Relaxed crystal structures

EuCdBr4 (P2/m), relaxed in r2SCAN+rVV10:
{"group": "P2/m", "cell": {"a": 6.277, "b": 4.176, "c": 7.315, "beta": 90.3}, "sites": [["Eu", "1a", 0, 0, 0], ["Cd", "1f", 0, 0.5, 0.5], ["Br", "2m", 0.2462, 0, 0.3538], ["Br", "2n", 0.2615, 0.5, 0.8132]]}

EuBrF (P4/nmm), relaxed in r2SCAN+rVV10:
{"group": "P4/nmm", "origin": 2, "cell": {"a": 4.164, "c": 7.258}, "sites": [["Eu", "2c", 0.25, 0.25, 0.1909], ["Br", "2c", 0.25, 0.25, 0.6477], ["F", "2a", 0.75, 0.25, 0]]}

EuMgF4 (Cmc21), relaxed in r2SCAN+rVV10:
{"group": "Cmc2_1", "cell": {"a": 3.94, "b": 14.231, "c": 5.596}, "sites": [["Eu", "4a", 0, 0.8443, 0.464], ["Mg", "4a", 0, 0.4148, 0.0159], ["F", "4a", 0, 0.3364, 0.733], ["F", "4a", 0, 0.2974, 0.2091], ["F", "4a", 0, 0.4656, 0.3516], ["F", "4a", 0, 0.9165, 0.034]]}

EuSiF6 (R-3m), relaxed in r2SCAN+rVV10:
{"group": "R-3m", "cell": {"a": 6.933, "c": 6.626}, "sites": [["Eu", "3a", 0, 0, 0], ["Si", "3b", 0, 0, 0.5], ["F", "18h", 0.1134, 0.8866, 0.6512]]}

EuBeF4 (I41/a), relaxed in r2SCAN+rVV10:
{"group": "I4_1/a", "origin": 2, "cell": {"a": 4.969, "c": 11.799}, "sites": [["Eu", "4b", 0, 0.25, 0.625], ["Be", "4a", 0, 0.25, 0.125], ["F", "16f", 0.1043, 0.0099, 0.1972]]}

EuSO4 (I41/a), relaxed in r2SCAN+rVV10:
{"group": "I4_1/a", "origin": 2, "cell": {"a": 4.997, "c": 11.993}, "sites": [["Eu", "4b", 0, 0.25, 0.625], ["S", "4a", 0, 0.25, 0.125], ["O", "16f", 0.0886, 0.0213, 0.1944]]}

Eu3(PO4)2 (R-3m), relaxed in r2SCAN+rVV10:
{"group": "R-3m", "cell": {"a": 5.352, "c": 19.716}, "sites": [["Eu", "3a", 0, 0, 0], ["Eu", "6c", 0, 0, 0.2052], ["P", "6c", 0, 0, 0.4066], ["O", "6c", 0, 0, 0.329], ["O", "18h", 0.8432, 0.1568, 0.4335]]}

EuB2O3F2 (P31m), relaxed in r2SCAN+rVV10:
{"group": "P31m", "cell": {"a": 4.445, "c": 4.527}, "sites": [["Eu", "1a", 0, 0, 0.42], ["B", "2b", "1/3", "2/3", 0.9171], ["F", "2b", "1/3", "2/3", 0.578], ["O", "3c", 0.3825, 0, 0.0025]]}

EuB2O3F2 (P321), relaxed in r2SCAN+rVV10:
{"group": "P321", "cell": {"a": 4.421, "c": 4.5}, "sites": [["Eu", "1b", 0, 0, 0.5], ["B", "2d", "1/3", "2/3", 0.0682], ["F", "2d", "1/3", "2/3", 0.4197], ["O", "3e", 0.3697, 0, 0]]}

EuB2O3F2 (P321), relaxed in HSE06+D3:
{"group": "P321", "cell": {"a": 4.415, "c": 4.542}, "sites": [["Eu", "1b", 0, 0, 0.5], ["B", "2d", "1/3", "2/3", 0.0685], ["F", "2d", "1/3", "2/3", 0.4126], ["O", "3e", 0.3713, 0, 0]]}

EuB2O3F2 (P31m), relaxed in HSE06+D3:
{"group": "P31m", "cell": {"a": 4.447, "c": 4.571}, "sites": [["Eu", "1a", 0, 0, 0.42], ["B", "2b", "1/3", "2/3", 0.927], ["F", "2b", "1/3", "2/3", 0.5963], ["O", "3c", 0.3866, 0, 0.0145]]}

EuCO3 (Pmmn), relaxed in r2SCAN+rVV10:
{"group": "Pmmn", "origin": 1, "cell": {"a": 4.872, "b": 5.204, "c": 4.425}, "sites": [["Eu", "2b", 0, 0.5, 0.3842], ["C", "2a", 0, 0, 0.0039], ["O", "2a", 0, 0, 0.296], ["O", "4e", 0, 0.2148, 0.8603]]}

EuB2O3F2 (P63cm), relaxed in r2SCAN+rVV10:
{"group": "P6_3cm", "cell": {"a": 4.445, "c": 9.072}, "sites": [["Eu", "2a", 0, 0, 0.21], ["B", "4b", "1/3", "2/3", 0.4593], ["F", "4b", "1/3", "2/3", 0.2901], ["O", "6c", 0.3828, 0, 0.0021]]}

EuB2O3F2 (Pnc2), relaxed in r2SCAN+rVV10:
{"group": "Pnc2", "cell": {"a": 4.476, "b": 7.676, "c": 4.445}, "sites": [["Eu", "2b", 0.5, 0, 0], ["B", "4c", 0.0557, 0.3327, -0.0052], ["F", "4c", 0.4057, 0.3301, 0.0016], ["O", "2a", 0, 0, 0.364], ["O", "4c", -0.0284, 0.3115, 0.3041]]}
